Relaxed crystal structures

CrOsO4 (P2/c), relaxed in r2SCAN:
{"group": "P2/c", "cell": {"a": 4.395, "b": 5.533, "c": 5.036, "beta": 90.83}, "sites": [["Cr", "2e", 0, 0.1406, 0.25], ["Os", "2f", 0.5, 0.653, 0.25], ["O", "4g", 0.2334, 0.1152, 0.5826], ["O", "4g", 0.268, 0.3826, 0.0776]]}

CrOsO4 (Pnc2), relaxed in r2SCAN:
{"group": "Pnc2", "cell": {"a": 5.026, "b": 4.394, "c": 5.547}, "sites": [["Cr", "2a", 0, 0, 0.15], ["Os", "2b", 0.5, 0, 0.8571], ["O", "4c", 0.333, 0.2373, 0.1157], ["O", "4c", 0.1703, 0.7713, 0.8798]]}

CrOsO4 (Cmmm), relaxed in r2SCAN:
{"group": "Cmmm", "cell": {"a": 6.383, "b": 6.269, "c": 3.073}, "sites": [["Cr", "2a", 0, 0, 0], ["Os", "2c", 0.5, 0, 0.5], ["O", "4g", 0.3042, 0, 0], ["O", "4j", 0, 0.1981, 0.5]]}

NiOsO4 (P2/c), relaxed in r2SCAN:
{"group": "P2/c", "cell": {"a": 4.458, "b": 5.471, "c": 5.017, "beta": 92.03}, "sites": [["Ni", "2e", 0, 0.1424, 0.25], ["Os", "2f", 0.5, 0.6581, 0.25], ["O", "4g", 0.2363, 0.1256, 0.5941], ["O", "4g", 0.2728, 0.3845, 0.0762]]}

Ni3OsO6 (R3), relaxed in r2SCAN:
{"group": "R3", "cell": {"a": 5, "c": 13.705}, "sites": [["Ni", "3a", 0, 0, 0.352], ["Ni", "3a", 0, 0, 0.6453], ["Ni", "3a", 0, 0, 0.8453], ["Os", "3a", 0, 0, 0.1518], ["O", "9b", 0.3, -0.0013, 0.2448], ["O", "9b", 0.3415, 0.3162, 0.081]]}

NiOsO4 (Cmcm), relaxed in r2SCAN:
{"group": "Cmcm", "cell": {"a": 5.718, "b": 8.516, "c": 6.132}, "sites": [["Ni", "4a", 0, 0, 0], ["Os", "4c", 0, 0.3612, 0.25], ["O", "8f", 0, 0.2294, 0.0252], ["O", "8g", 0.263, 0.4778, 0.25]]}

Cu2CrOsO6 (R3), relaxed in r2SCAN:
{"group": "R3", "cell": {"a": 5.065, "c": 13.551}, "sites": [["Cu", "3a", 0, 0, 0.358], ["Cr", "3a", 0, 0, 0.6515], ["Cu", "3a", 0, 0, 0.8537], ["Os", "3a", 0, 0, 0.1533], ["O", "9b", 0.2917, -0.0277, 0.2425], ["O", "9b", 0.3434, 0.3039, 0.0781]]}

CuMn2O4 (Imma), relaxed in r2SCAN:
{"group": "Imma", "cell": {"a": 5.682, "b": 5.752, "c": 9.073}, "sites": [["Mn", "4e", 0, 0.75, 0.1489], ["Mn", "4b", 0, 0, 0.5], ["Cu", "4c", 0.25, 0.25, 0.25], ["O", "8h", 0, 0.4786, 0.2874], ["O", "8i", 0.2757, 0.75, 0.0106]]}
